Relaxed structures from a DFT study of interstitial H in amorphous In-Ga-Zn oxide (In:Ga:Zn = 1:3:2)

They can include metastable forms and reference structures, such as a clean host or a free molecule. Learned potentials proposed many of the starting structures, and made any amorphous part.

A periodic cell (Ga36HIn12O96Zn24, charge -1), relaxed in HSE06:
169
Lattice="12.777 0 0 0 12.777 0 0 0 12.777" pbc="T T T"
O 7.371 0.824 0.021
O 10.202 9.07 0.127
O 0.526 9.485 0.233
O 10.332 1.173 0.332
O 2.757 7.192 0.265
O 8.75 11.306 0.291
O 0.734 12.627 0.311
Ga 6.788 2.558 0.366
O 5.156 8.35 0.721
Ga 2.376 5.166 0.801
O 3.644 0.871 1.04
O 1.474 3.166 1.135
O 3.171 10.113 1.106
Zn 1.364 10.982 1.121
Ga 7.404 12.226 1.237
O 9.793 6.274 1.266
O 5.799 11.364 1.257
Zn 8.255 5.071 1.383
In 11.758 5.704 1.422
Zn 1.706 1.025 1.514
Ga 6.792 7.848 1.565
Ga 3.49 8.391 1.574
O 6.619 6.013 1.668
Zn 4.226 2.724 1.81
O 3.796 4.681 1.827
Zn 11.316 0.514 1.943
O 1.01 5.829 1.901
In 9.68 10.025 1.963
O 6.198 2.567 2.112
O 11.35 11.357 2.166
In 4.075 11.864 2.323
O 8.018 8.911 2.551
Ga 0.446 3.3 2.675
O 11.507 3.961 2.662
O 0.235 1.453 2.796
O 8.607 3.841 2.82
O 1.981 12.053 2.809
O 8.139 11.853 2.869
In 5.006 5.864 3.083
O 3.29 7.454 3.098
O 11.126 8.89 3.182
O 10.138 1.238 3.3
Ga 10.102 3.012 3.432
O 5.992 7.775 3.538
Ga 7.051 3.223 3.594
O 3.429 2.331 3.651
Ga 11.848 10.516 3.729
O 3.838 10.322 3.773
O 5.348 12.736 3.752
In 1.533 6.353 3.942
O 1.166 4.111 4.143
O 12.16 6.393 4.095
Ga 6.809 11.746 4.115
O 6.008 4.534 4.332
Zn 1.084 0.803 4.378
Ga 7.506 8.594 4.388
Zn 4.473 8.675 4.357
O 0.667 10.23 4.526
Ga 2.335 11.03 4.493
Zn 9.538 0.096 4.685
Ga 2.926 3.745 4.654
Ga 10.85 7.802 4.663
O 3.481 5.483 4.85
Zn 4.267 1.07 4.893
O 10.62 11.234 4.918
O 7.765 2.318 5.016
O 9.191 8.751 5.113
O 6.626 10.155 5.086
O 10.379 3.526 5.22
Ga 11.514 5.04 5.234
O 10.112 6.251 5.422
O 2.564 12.771 5.367
O 7.71 12.468 5.596
O 1.589 7.303 5.796
O 0.014 1.422 5.867
O 7.213 7.27 6.001
H 10.342 0.637 6.149
Zn 6.316 5.132 6.085
Zn 0.766 9.031 6.146
Ga 8.839 3.243 6.231
O 4.48 8.155 6.207
Ga 10.062 10.075 6.232
O 5.324 1.934 6.276
O 11.467 8.75 6.258
O 2.584 10.42 6.326
O 2.571 3.237 6.393
Ga 6.966 1.154 6.568
O 12.56 4.457 6.642
Ga 0.775 2.869 6.657
Ga 8.825 6.533 6.658
O 8.102 4.816 6.79
In 3.214 6.48 6.841
Ga 6.978 10.984 6.834
Ga 11.679 0.308 7.039
Ga 6.028 7.924 7.229
Ga 2.306 12.153 7.2
Ga 3.782 9.57 7.448
O 8.606 10.352 7.38
O 8.319 2.013 7.51
Zn 4.036 2.583 7.496
O 5.188 5.77 7.544
O 0.522 12.144 7.614
O 5.746 9.785 7.759
O 10.972 11.31 7.78
O 6.361 12.488 7.781
O 3.227 0.784 8.055
O 9.563 7.26 8.115
O 0.618 9.181 8.121
Zn 11.314 8.079 8.231
Zn 0.298 5.125 8.346
O 3.131 8.134 8.375
O 10.993 1.335 8.457
O 0.804 2.481 8.459
O 2.106 5.805 8.595
O 3.407 11.051 8.635
Ga 12.567 10.74 8.697
Zn 4.742 12.526 8.823
O 6.515 7.618 8.991
Ga 1.423 7.676 9.02
Zn 9.134 1.529 9.179
O 12.463 6.816 9.195
Ga 5.858 5.904 9.32
In 9.481 10.812 9.25
Zn 2.311 1.815 9.405
Ga 11.961 2.461 9.442
O 4.002 3.281 9.357
Zn 8.489 7.312 9.709
O 11.229 9.583 9.705
Zn 6.218 9.503 9.773
O 12.414 4.174 9.944
O 7.488 5.318 9.873
Zn 3.039 4.94 10.125
O 8.31 9.336 10.105
O 7.019 2.387 10.215
O 0.703 11.307 10.291
O 8.838 12.636 10.33
O 9.756 3.04 10.375
In 2.596 10.243 10.381
O 4.944 0.706 10.586
Ga 5.229 2.591 10.55
O 4.636 5.89 10.649
Ga 8.101 3.827 10.661
O 1.582 8.426 10.712
O 4.446 9.129 10.833
In 11.568 5.763 10.912
Zn 6.88 0.13 10.952
O 12.387 1.623 11.042
O 9.73 6.614 11.08
O 6.468 10.973 11.169
O 2.296 1.745 11.283
Ga 0.029 12.649 11.434
O 11.177 11.725 11.513
Zn 4.405 7.406 11.739
In 11.729 9.719 11.713
O 3.337 11.619 11.738
O 1.987 4.839 11.783
In 0.728 3.183 11.935
Zn 8.006 9.849 11.937
Ga 3.58 0.635 11.963
Ga 9.672 12.628 12.066
O 5.155 2.872 12.35
Zn 10.237 2.91 12.324
O 12.35 6.945 12.44
Ga 1.146 7.85 12.414
In 4.905 10.37 12.46
O 8.17 3.717 12.595
O 11.658 4.238 12.56
Ga 9.415 7.426 12.679
O 7.685 8.068 12.683

A periodic cell (Ga36HIn12O96Zn24, charge -1), relaxed in r2SCAN:
169
Lattice="12.777 0 0 0 12.777 0 0 0 12.777" pbc="T T T"
O 10.259 9.076 0.041
O 7.323 0.821 0.065
Ga 6.803 2.584 0.346
O 2.761 7.182 0.273
O 0.534 9.449 0.338
O 8.795 11.302 0.322
O 10.277 1.176 0.4
O 0.614 12.628 0.429
O 5.165 8.325 0.712
Ga 2.371 5.19 0.787
O 3.654 0.928 0.958
O 1.462 3.121 1.103
O 3.174 10.128 1.077
Zn 1.335 10.979 1.177
O 9.786 6.339 1.281
O 5.846 11.305 1.313
Ga 7.432 12.217 1.251
Zn 8.279 5.099 1.359
In 11.747 5.726 1.419
Zn 1.713 1.043 1.512
O 6.632 6.013 1.649
Ga 6.818 7.855 1.566
Ga 3.497 8.404 1.565
Zn 4.181 2.737 1.844
O 3.794 4.679 1.792
Zn 11.407 0.532 1.901
O 1.006 5.779 1.928
In 9.757 9.941 1.918
O 6.147 2.589 2.067
O 11.32 11.388 2.198
In 4.063 11.882 2.257
O 11.489 3.961 2.63
O 8.052 8.913 2.562
Ga 0.444 3.314 2.656
O 0.24 1.463 2.823
O 8.594 3.832 2.774
O 1.99 12.081 2.81
O 8.088 11.896 2.931
In 4.987 5.885 3.051
O 3.3 7.461 3.097
O 10.213 1.236 3.308
O 11.201 8.972 3.256
Ga 10.089 3.006 3.4
Ga 7.025 3.227 3.539
O 6.004 7.789 3.522
O 3.357 2.369 3.646
O 5.283 0.006 3.73
O 3.836 10.346 3.744
Ga 11.822 10.651 3.805
In 1.51 6.374 3.938
O 12.124 6.425 4.077
Ga 6.684 11.724 4.121
O 1.069 4.088 4.197
O 5.962 4.519 4.284
Zn 4.506 8.72 4.348
Zn 0.97 0.76 4.419
Ga 7.516 8.604 4.416
Zn 9.306 12.771 4.361
Ga 2.367 11.088 4.513
O 0.64 10.406 4.637
Ga 2.831 3.729 4.725
Ga 10.845 7.866 4.708
Zn 4.194 1.11 4.88
O 7.75 2.293 4.937
O 3.402 5.472 4.86
O 10.631 11.458 5.014
O 9.217 8.899 5.086
O 6.57 10.145 5.101
O 10.337 3.549 5.19
Ga 11.473 5.062 5.199
O 2.514 0.067 5.399
O 10.093 6.307 5.438
O 7.676 12.459 5.559
O 1.544 7.394 5.762
O 12.588 1.35 5.871
Zn 6.239 5.042 6.047
O 7.247 7.336 5.989
O 5.269 1.974 6.219
Ga 8.793 3.23 6.187
O 4.483 8.196 6.186
Zn 0.76 9.118 6.163
Ga 10.08 10.192 6.235
O 11.45 8.832 6.316
O 2.684 10.483 6.326
Ga 6.896 1.153 6.491
O 2.462 3.179 6.466
Ga 0.633 2.84 6.645
O 12.482 4.457 6.644
O 8.035 4.798 6.747
Ga 8.783 6.505 6.675
In 3.177 6.563 6.803
Ga 6.978 10.957 6.856
Ga 2.449 12.188 7.247
Ga 5.994 7.783 7.273
Ga 11.994 0.419 7.417
O 8.234 2.007 7.445
O 5.173 5.877 7.408
Ga 3.869 9.599 7.445
O 8.662 10.457 7.402
Zn 4.074 2.675 7.563
O 6.33 12.493 7.733
O 5.82 9.716 7.795
O 11.085 11.461 7.848
O 0.716 12.139 7.815
O 3.264 0.899 8.126
O 0.68 9.215 8.12
O 9.532 7.176 8.156
Zn 11.231 8.078 8.247
O 0.409 2.104 8.347
Zn 0.261 5.2 8.292
O 10.74 1.387 8.379
O 3.164 8.215 8.414
O 2.057 5.899 8.53
O 3.505 11.106 8.636
Ga 12.617 10.719 8.769
Zn 4.789 12.594 8.862
O 5.034 3.651 8.988
O 6.463 7.436 9.041
Ga 1.43 7.71 9.017
Zn 8.919 1.473 9.166
O 12.431 6.857 9.19
Zn 2.045 1.831 9.329
Ga 5.741 5.562 9.255
In 9.519 10.826 9.29
Ga 11.626 2.537 9.507
H 2.558 3.406 9.539
Zn 8.376 7.177 9.717
O 11.248 9.58 9.688
Zn 6.268 9.385 9.779
O 12.479 4.164 9.872
O 7.448 5.21 9.9
Zn 2.913 4.92 10.105
O 8.32 9.283 10.078
O 7.324 2.2 10.299
Ga 5.513 2.648 10.42
O 9.903 3.093 10.362
In 2.681 10.207 10.355
O 0.742 11.221 10.413
O 8.864 12.591 10.374
O 4.965 0.83 10.555
O 4.5 5.865 10.581
Ga 8.23 3.824 10.697
O 1.562 8.435 10.731
O 4.501 9.095 10.832
In 11.584 5.752 10.885
Zn 6.912 0.109 11.013
O 12.226 1.657 11.06
O 9.686 6.514 11.07
O 1.998 1.349 11.224
O 6.51 10.975 11.163
Ga 0.198 12.758 11.438
O 11.271 11.789 11.488
Zn 4.418 7.357 11.693
In 11.851 9.8 11.697
O 3.45 11.607 11.699
O 1.899 4.871 11.809
Ga 3.58 0.635 11.873
In 0.696 3.176 11.875
Zn 8.06 9.865 11.907
Ga 9.755 12.613 12.079
O 5.29 3.019 12.185
Zn 10.279 2.9 12.4
O 12.34 6.943 12.438
Ga 1.144 7.839 12.432
O 11.654 4.258 12.546
In 4.975 10.334 12.467
O 8.266 3.699 12.612
Ga 9.439 7.433 12.623
O 7.712 8.098 12.683

A periodic cell (Ga36HIn12O96Zn24, charge -1), relaxed in HSE06:
169
Lattice="12.777 0 0 0 12.777 0 0 0 12.777" pbc="T T T"
O 7.386 0.793 0.069
O 10.253 9.034 0.053
O 2.759 7.2 0.25
O 0.505 9.455 0.304
O 8.777 11.263 0.345
O 10.323 1.156 0.374
Ga 6.84 2.554 0.351
O 0.678 12.63 0.372
O 5.176 8.337 0.69
Ga 2.39 5.234 0.785
O 3.681 0.926 0.986
O 3.172 10.111 1.024
Zn 1.35 10.972 1.131
O 1.46 3.089 1.152
O 9.829 6.303 1.27
O 5.816 11.317 1.29
Ga 7.414 12.184 1.26
Zn 8.291 5.099 1.391
In 11.782 5.684 1.393
Zn 1.722 1.022 1.532
Ga 6.816 7.853 1.532
Ga 3.516 8.404 1.546
O 6.646 6.02 1.655
O 3.813 4.692 1.761
Zn 11.357 0.523 1.941
Zn 4.198 2.743 1.851
O 1.018 5.805 1.925
In 9.764 9.898 1.912
O 6.174 2.584 2.068
O 11.279 11.374 2.224
In 4.052 11.865 2.247
O 8.031 8.919 2.535
O 11.486 3.934 2.62
Ga 0.429 3.267 2.679
O 0.22 1.418 2.846
O 8.592 3.852 2.817
O 1.995 12.054 2.768
O 8.046 11.912 2.944
In 4.994 5.883 3.022
O 3.311 7.432 3.057
O 10.175 1.246 3.327
O 11.195 8.955 3.267
Ga 10.082 3.016 3.426
O 5.981 7.787 3.509
Ga 7.016 3.239 3.552
O 3.385 2.409 3.654
O 3.78 10.294 3.691
Ga 11.798 10.634 3.821
O 5.228 12.728 3.757
In 1.515 6.368 3.934
O 12.137 6.396 4.106
Ga 6.661 11.724 4.137
O 1.053 4.078 4.193
O 5.95 4.541 4.277
Zn 4.461 8.69 4.344
Ga 7.469 8.581 4.386
Zn 9.283 12.758 4.37
Zn 0.888 0.75 4.481
Ga 2.359 11.097 4.491
O 0.619 10.45 4.649
Ga 2.81 3.737 4.734
Ga 10.865 7.811 4.693
Zn 4.17 1.118 4.875
O 7.729 2.307 4.949
O 3.363 5.48 4.875
O 9.18 8.79 5.038
O 10.569 11.4 5.015
O 6.59 10.139 5.103
O 10.336 3.541 5.211
Ga 11.486 5.037 5.23
O 2.478 0.073 5.371
O 10.112 6.279 5.461
O 7.65 12.461 5.565
O 1.564 7.44 5.715
O 12.546 1.375 5.92
Zn 6.256 5.11 6.029
O 7.219 7.304 5.99
Zn 0.738 9.134 6.15
Ga 9.979 10.083 6.143
O 5.253 1.939 6.232
Ga 8.779 3.226 6.197
O 4.484 8.203 6.188
O 11.409 8.827 6.292
O 2.729 10.52 6.302
Ga 6.882 1.147 6.506
O 2.454 3.156 6.458
Ga 0.638 2.836 6.682
O 12.497 4.452 6.667
O 8.037 4.801 6.747
Ga 8.78 6.505 6.664
In 3.163 6.596 6.799
Ga 6.979 10.953 6.86
Ga 2.444 12.2 7.228
Ga 5.979 7.778 7.282
O 8.225 1.995 7.442
O 5.157 5.885 7.413
Ga 3.868 9.617 7.443
O 8.678 10.451 7.381
Ga 12.007 0.481 7.512
Zn 4.077 2.685 7.572
O 6.34 12.476 7.746
O 5.819 9.715 7.79
O 0.715 12.123 7.764
O 11.088 11.594 8.011
O 3.263 0.892 8.122
O 9.511 7.205 8.136
O 0.63 9.223 8.099
Zn 0.268 5.225 8.302
Zn 11.223 8.08 8.26
O 10.727 1.507 8.399
O 0.416 2.067 8.371
O 3.137 8.237 8.38
O 2.044 5.952 8.514
O 3.488 11.105 8.638
Ga 12.608 10.745 8.766
Zn 4.778 12.591 8.852
O 5.096 3.632 8.988
O 6.455 7.439 9.043
Ga 1.417 7.747 9.008
Zn 8.92 1.493 9.173
O 12.425 6.866 9.207
Zn 2.078 1.866 9.341
H 2.586 3.491 9.295
Ga 5.744 5.55 9.254
In 9.523 10.833 9.28
Ga 11.644 2.573 9.558
Zn 8.382 7.172 9.712
O 11.24 9.576 9.688
Zn 6.264 9.381 9.774
O 12.534 4.17 9.882
O 7.45 5.233 9.93
Zn 2.894 4.92 10.093
O 8.334 9.297 10.066
O 7.403 2.248 10.318
Ga 5.586 2.63 10.408
O 9.963 3.181 10.428
In 2.662 10.274 10.372
O 0.713 11.258 10.401
O 8.853 12.583 10.383
O 5.053 0.809 10.541
O 4.49 5.861 10.561
Ga 8.273 3.873 10.731
O 1.561 8.484 10.715
O 4.464 9.125 10.819
In 11.612 5.723 10.894
Zn 6.916 0.06 11.022
O 12.318 1.636 11.047
O 9.72 6.489 11.062
O 2.208 1.614 11.243
O 6.516 10.928 11.185
O 11.2 11.728 11.542
Ga 0.049 12.689 11.465
Zn 4.389 7.377 11.639
In 11.808 9.742 11.681
O 3.467 11.677 11.681
O 1.924 4.863 11.822
Ga 3.653 0.709 11.893
In 0.772 3.142 11.922
Zn 8.063 9.824 11.907
Ga 9.688 12.598 12.109
O 5.329 2.948 12.178
Zn 10.3 2.907 12.43
O 12.363 6.931 12.423
Ga 1.148 7.859 12.408
In 4.948 10.348 12.448
O 8.284 3.699 12.644
O 11.718 4.231 12.553
Ga 9.452 7.387 12.619
O 7.731 8.05 12.664
